Relaxed structures: CsCoS2

In CsCoS2, a fraction x of the Co atoms was replaced by Rh. Every composition used one cell of 8 atoms with 2 of these sites, and the atoms and the lattice relaxed.

Cs2CoRhS4 (Imm2), spin-polarized, relaxed in PBEsol:
{"group": "Imm2", "cell": {"a": 6.888, "b": 11.907, "c": 5.223}, "sites": [["Co", "2a", 0, 0, 0.2519], ["Cs", "4d", 0, 0.3287, 0.9954], ["Rh", "2a", 0, 0, 0.7521], ["S", "4c", 0.245, 0.5, 0.5176], ["S", "4d", 0, 0.1476, 0.4851]]}

Cs2CoRhS4 (Imm2), spin-polarized, relaxed in HSE06:
{"group": "Imm2", "cell": {"a": 7.115, "b": 11.963, "c": 5.78}, "sites": [["Co", "2a", 0, 0, 0.2341], ["Cs", "4d", 0, 0.3212, 0.0032], ["Rh", "2a", 0, 0, 0.7633], ["S", "4c", 0.2486, 0, 0.998], ["S", "4d", 0, 0.1391, 0.5]]}

CsRhS2 (Immm), relaxed in PBEsol:
{"group": "Immm", "cell": {"a": 5.286, "b": 6.932, "c": 12.058}, "sites": [["Cs", "4i", 0, 0, 0.3294], ["Rh", "4e", 0.25, 0.5, 0.5], ["S", "4g", 0, 0.2644, 0], ["S", "4j", 0, 0.5, 0.3477]]}

CsRhS2 (Immm), relaxed in HSE06:
{"group": "Immm", "cell": {"a": 5.292, "b": 7.144, "c": 12.591}, "sites": [["Cs", "4i", 0, 0, 0.3296], ["Rh", "4e", 0.25, 0.5, 0.5], ["S", "4g", 0, 0.2556, 0], ["S", "4j", 0, 0.5, 0.355]]}
